Relaxed crystal structures

Tc2Si (Pnma), relaxed in r2SCAN:
{"group": "Pnma", "cell": {"a": 5.777, "b": 4.028, "c": 7.131}, "sites": [["Tc", "4c", 0.0068, 0.25, 0.1833], ["Tc", "4c", 0.1359, 0.25, 0.5518], ["Si", "4c", 0.2239, 0.25, 0.8809]]}

Mo2Si (Fddd), relaxed in r2SCAN:
{"group": "Fddd", "origin": 2, "cell": {"a": 4.857, "b": 8.484, "c": 16.809}, "sites": [["Mo", "16f", 0.125, 0.2968, 0.125], ["Mo", "16g", 0.125, 0.125, 0.5462], ["Si", "16g", 0.125, 0.125, 0.0012]]}
